Relaxed surfaces of InAl11O17 (P63/mmc)

Miller indices refer to the conventional cell with roughly a = 5.7 Å, c = 23.1 Å. A slab's termination, or an adsorbate's site, needn't be the most stable one. Unless it was free, the lattice is the bulk crystal's, which may come from another functional.

A (0001) slab (22 Al, 2 In and 34 O atoms), relaxed in r2SCAN with the first 34 atoms held:
58
Lattice="5.5972 0 0 -2.7986 4.8473 0 0 0 35.4865" pbc="T T F"
Al 2.799 1.616 11.74
O 1.318 0.761 12.297
O 4.279 0.761 12.297
O 2.799 3.326 12.297
O 0 3.232 12.427
Al 0 1.621 13.582
Al -1.394 4.037 13.582
Al 1.394 4.037 13.582
O 0 0 14.367
O -1.386 2.431 14.458
O 1.386 2.431 14.458
O 0 4.832 14.458
Al 2.799 1.616 15.18
O 2.799 1.616 16.889
In 0 3.232 16.889
Al 2.799 1.616 18.598
O -1.386 2.431 19.32
O 1.386 2.431 19.32
O 0 4.832 19.32
O 0 0 19.411
Al 0 1.621 20.196
Al -1.394 4.037 20.196
Al 1.394 4.037 20.196
O 0 3.232 21.351
O 1.318 0.761 21.481
O 4.279 0.761 21.481
O 2.799 3.326 21.481
Al 2.799 1.616 22.038
Al 0 0 22.603
Al 0 3.232 23.168
O 0 1.522 23.725
O -1.481 4.086 23.725
O 1.481 4.086 23.725
O 2.799 1.616 23.855
Al 0 3.232 7.329
O 2.799 0.024 7.882
O 1.42 2.412 7.882
O 4.178 2.412 7.882
O 0 0 7.986
Al 1.403 0.81 8.765
Al 4.195 0.81 8.765
Al 2.799 3.228 8.765
O 2.799 1.616 9.91
O 0 1.526 10.045
O -1.477 4.084 10.045
O 1.477 4.084 10.045
Al 0 3.232 10.634
Al 0 0 11.183
Al 1.405 0.809 25.011
Al 2.801 3.226 25.012
Al 4.184 0.817 25.055
O 0.001 0 25.797
O 2.784 0.013 25.887
O 1.42 2.411 25.882
O 4.179 2.43 25.887
Al -0.012 3.239 26.615
O 0.261 3.077 28.303
In 2.023 2.026 28.492
